Relaxed structures: P-62m Pt2Ge(10-11) on P21/c HfO2(11-1)

1 cell of Pt2Ge(10-11) on 1 of HfO2(11-1), with [1-210] along [101]; the film is strained by +0.1% and −4.7% in the plane and +4.3% along its normal. The learned potential PET-MAD placed the film on the substrate, for up to three pairs of terminations. DFT then relaxed up to 6 Å on each side of the interface, with the rest of the substrate held and the rest of the film rigid, and the same atoms of each slab alone.

The interface (12 Ge, 24 Hf, 48 O and 24 Pt atoms), relaxed in r2SCAN+rVV10:
108
Lattice="6.7011 0 0 3.2166 6.506 0 0 0 44.8" pbc="T T F"
O 4.355 2.137 6.837
O 1.394 1.304 7.284
O 6.086 4.485 7.383
Hf 6.097 2.254 7.733
O 5.948 0.157 7.787
O 3.078 4.288 7.946
Hf 4.458 5.872 8.007
Hf 2.988 2.244 8.268
Hf 7.857 5.16 8.293
O 3.2 0.106 8.791
O 7.709 3.191 8.995
O 4.912 2.403 9.328
O 4.22 6.134 9.968
O 8.156 5.437 10.351
O 2.738 2.02 10.568
Hf 6.169 6.36 10.892
O 5.993 4.32 11.047
Hf 7.93 3.392 11.131
Hf 4.686 2.76 11.321
O 6.627 1.845 11.434
Hf 9.644 6.339 11.598
O 3.189 4.167 11.896
O 4.452 0.744 12.105
O 4.879 6.458 12.476
O 7.72 3.814 13.145
O 4.93 3.023 13.515
O 9.41 6.116 13.724
Hf 2.956 3.932 14.034
O 2.761 1.908 14.174
Hf 4.698 1.02 14.294
Hf 1.467 0.35 14.465
O 6.621 5.967 14.585
Hf 6.426 3.943 14.725
O 6.673 1.759 15.035
O 4.452 4.853 15.243
O 8.363 4.062 15.614
O 4.503 1.417 16.283
O 1.714 0.626 16.654
O 6.194 3.72 16.862
Hf 6.441 1.535 17.172
O 9.462 6.017 17.312
Hf 4.698 5.129 17.432
Hf 8.168 4.459 17.604
O 3.404 3.57 17.723
Hf 3.209 1.546 17.863
O 6.673 5.868 18.173
O 1.235 2.456 18.382
O 5.147 1.665 18.752
O 4.503 5.526 19.422
O 8.412 4.731 19.798
O 2.978 1.329 20.006
Hf 6.444 5.649 20.3
O 6.244 3.628 20.481
Hf 1.473 2.73 20.604
O 6.885 1.168 20.831
Hf 4.958 2.053 20.751
Hf 3.191 5.662 20.992
O 3.471 3.469 21.324
O 4.708 0.054 21.538
O 5.143 5.836 21.868
O 7.984 3.082 22.606
O 5.274 2.254 22.949
O 2.966 5.455 23.098
Hf 3.26 3.215 23.434
O 3.076 1.195 23.641
Hf 5.011 0.32 23.752
Hf 4.967 6.128 23.811
O 6.937 5.289 24.015
Hf 6.695 3.281 24.246
O 4.771 4.204 24.396
O 6.99 0.987 24.585
O 2.001 3.39 25.057
Pt 4.164 1.005 26.464
Ge 6.595 0.882 26.564
Ge 2.838 3.172 26.693
Pt 5.758 3.153 26.893
Ge 6.377 5.48 27.363
Pt 3.859 5.233 27.522
Pt 1.874 1.235 27.989
Pt 7.918 3.85 28.503
Pt 5.181 0.086 28.897
Pt 4.105 2.721 29.184
Pt 5.598 5.13 29.843
Ge 3.057 4.899 30.073
Ge 6.377 2.9 30.26
Ge 3.21 0.871 30.43
Pt 0.612 0.715 30.515
Pt 1.968 3.121 31.324
Pt 7.643 5.622 31.775
Pt 5.025 1.886 32.069
Pt 4.351 4.584 32.373
Pt 2.226 0.68 32.772
Ge 6.465 0.153 33.01
Ge 3.053 2.868 33.671
Pt 7.136 2.618 33.852
Ge 6.391 5.141 33.901
Pt 8.734 4.987 34.562
Pt 3.928 0.832 34.947
Pt 1.005 0.046 35.245
Pt 4.845 3.775 35.159
Ge 6.404 2.054 36.218
Pt 2.122 2.534 36.173
Pt 8.692 6.445 37.005
Pt 6.901 4.228 37.296
Ge 3.136 0.511 37.386
Pt 4.424 2.652 37.676
Pt 4.59 5.431 37.671
Ge 2.514 4.226 37.953

The strained slab of P-62m Pt2Ge(10-11) alone (12 Ge and 24 Pt atoms), relaxed in r2SCAN+rVV10:
36
Lattice="6.7011 0 0 3.2166 6.506 0 0 0 25.6" pbc="T T F"
Pt 4.165 0.856 7.058
Ge 3.061 3.038 7.4
Ge 6.577 0.94 7.532
Pt 5.62 3.126 7.538
Ge 6.344 5.389 7.851
Pt 3.841 5.22 8.165
Pt 1.992 1.178 8.734
Pt 7.899 3.815 9.049
Pt 5.174 0.07 9.506
Pt 4.184 2.732 9.885
Pt 5.638 5.167 10.409
Ge 3.082 4.922 10.672
Ge 6.481 3.016 11.01
Pt 0.605 0.747 11.15
Ge 3.24 0.876 11.087
Pt 2.079 3.118 11.931
Pt 7.7 5.614 12.385
Pt 5.071 1.887 12.69
Pt 4.397 4.584 12.993
Pt 2.272 0.68 13.392
Ge 6.511 0.153 13.631
Ge 3.099 2.869 14.292
Pt 7.182 2.619 14.473
Ge 6.437 5.141 14.521
Pt 8.78 4.987 15.182
Pt 3.974 0.832 15.568
Pt 4.891 3.775 15.78
Pt 1.051 0.046 15.865
Ge 6.45 2.054 16.838
Pt 2.168 2.535 16.794
Pt 8.738 6.445 17.625
Pt 6.947 4.229 17.916
Ge 3.182 0.511 18.006
Pt 4.471 2.653 18.297
Pt 4.637 5.432 18.292
Ge 2.56 4.227 18.574

The interface (12 Ge, 24 Hf, 48 O and 24 Pt atoms), relaxed in r2SCAN+rVV10:
108
Lattice="6.7011 0 0 3.2166 6.506 0 0 0 44.8" pbc="T T F"
O 4.355 2.137 6.85
O 1.394 1.304 7.296
O 6.086 4.485 7.395
Hf 6.097 2.254 7.745
O 5.948 0.157 7.799
O 3.078 4.288 7.958
Hf 4.458 5.872 8.019
Hf 2.988 2.244 8.28
Hf 7.857 5.16 8.305
O 3.2 0.106 8.803
O 7.709 3.191 9.008
O 4.912 2.403 9.34
O 4.22 6.134 9.98
O 8.156 5.437 10.363
O 2.738 2.02 10.58
Hf 6.169 6.36 10.904
Hf 7.93 3.392 11.143
O 5.993 4.32 11.059
Hf 4.686 2.76 11.333
O 6.627 1.845 11.447
Hf 9.644 6.339 11.61
O 3.189 4.167 11.909
O 4.452 0.744 12.117
O 4.879 6.458 12.488
O 7.72 3.814 13.157
O 4.93 3.023 13.528
O 9.41 6.116 13.736
Hf 2.956 3.932 14.046
O 2.761 1.908 14.186
Hf 4.698 1.02 14.306
Hf 1.467 0.35 14.477
O 6.621 5.967 14.597
Hf 6.426 3.943 14.737
O 6.673 1.759 15.047
O 4.452 4.853 15.256
O 8.363 4.062 15.626
O 4.503 1.417 16.296
O 1.714 0.626 16.666
O 6.194 3.72 16.875
Hf 6.441 1.535 17.184
O 9.462 6.017 17.325
Hf 4.698 5.129 17.444
Hf 8.168 4.459 17.616
O 3.404 3.57 17.735
Hf 3.209 1.546 17.876
O 6.673 5.868 18.185
O 1.235 2.456 18.394
O 5.147 1.665 18.765
O 4.503 5.526 19.434
O 8.407 4.756 19.81
O 2.975 1.314 20.019
Hf 6.439 5.648 20.329
O 6.235 3.624 20.432
Hf 1.466 2.739 20.584
Hf 4.954 2.062 20.75
O 6.892 1.173 20.862
Hf 3.205 5.663 21.018
O 3.447 3.469 21.284
O 4.725 0.062 21.57
O 5.155 5.772 21.934
O 7.951 3.189 22.561
O 5.205 2.365 22.903
O 2.967 5.389 23.131
Hf 3.265 3.25 23.394
O 3.072 1.212 23.591
Hf 5.018 0.335 23.725
Hf 4.961 6.181 23.901
Hf 6.707 3.221 24.191
O 6.946 5.314 24.155
O 6.957 1.078 24.274
O 4.755 4.183 24.577
O 1.959 3.312 24.97
Pt 4.577 1.294 26.462
Ge 2.428 2.564 26.564
Pt 4.449 4.038 26.779
Ge 9.557 6.252 27.141
Pt 6.787 2.463 27.265
Pt 1.995 0.282 27.372
Pt 8.711 4.258 28.316
Ge 6.312 4.752 28.29
Pt 4.305 0.317 29.04
Pt 4.707 3.1 29.328
Pt 3.812 5.938 29.594
Pt 2.021 1.823 29.79
Ge 6.326 1.625 30.427
Ge 2.858 3.995 30.814
Pt 7.014 4.068 30.751
Ge 2.931 0.075 31.207
Pt 8.578 6.233 31.659
Pt 4.144 2.24 32.045
Pt 4.78 4.986 32.402
Pt 0.889 1.177 32.706
Pt 2.021 3.704 33.216
Ge 6.287 3.326 33.363
Pt 7.076 5.804 33.996
Ge 2.922 5.909 34.026
Ge 3.233 1.873 34.35
Pt 5.618 1.561 34.923
Pt 4.219 4.104 35.124
Pt 1.661 0.393 35.369
Pt 1.888 3.05 36.423
Ge 6.973 5.202 36.384
Pt 9.267 5.802 36.823
Pt 3.911 1.173 37.111
Pt 5.9 3.138 37.146
Ge 0.629 1.266 37.592
Ge 3.683 3.739 37.906
Pt 5.142 5.764 37.941

The strained slab of P-62m Pt2Ge(10-11) alone (12 Ge and 24 Pt atoms), relaxed in r2SCAN+rVV10:
36
Lattice="6.7011 0 0 3.2166 6.506 0 0 0 25.6" pbc="T T F"
Ge 2.4 2.594 7.128
Pt 4.531 1.419 7.177
Pt 4.274 4.173 7.367
Ge 9.499 6.322 7.68
Pt 6.775 2.591 7.762
Pt 1.91 0.371 8.063
Ge 6.224 4.796 8.824
Pt 8.628 4.326 8.912
Pt 4.269 0.365 9.633
Pt 4.674 3.107 9.912
Pt 3.755 5.96 10.201
Pt 1.955 1.871 10.435
Ge 6.271 1.668 11.016
Pt 6.945 4.129 11.311
Ge 2.808 4.03 11.394
Ge 2.907 0.093 11.79
Pt 8.538 6.268 12.245
Pt 4.106 2.284 12.633
Pt 4.742 5.03 12.99
Pt 0.851 1.222 13.293
Pt 1.983 3.748 13.804
Ge 6.249 3.37 13.95
Pt 7.038 5.848 14.584
Ge 9.585 5.953 14.614
Ge 3.195 1.917 14.938
Pt 5.58 1.606 15.511
Pt 4.181 4.148 15.711
Pt 1.623 0.437 15.957
Pt 1.85 3.094 17.01
Ge 6.935 5.247 16.971
Pt 9.229 5.846 17.411
Pt 3.873 1.217 17.699
Pt 5.862 3.183 17.734
Ge 7.292 1.311 18.18
Ge 3.645 3.783 18.494
Pt 5.104 5.809 18.529
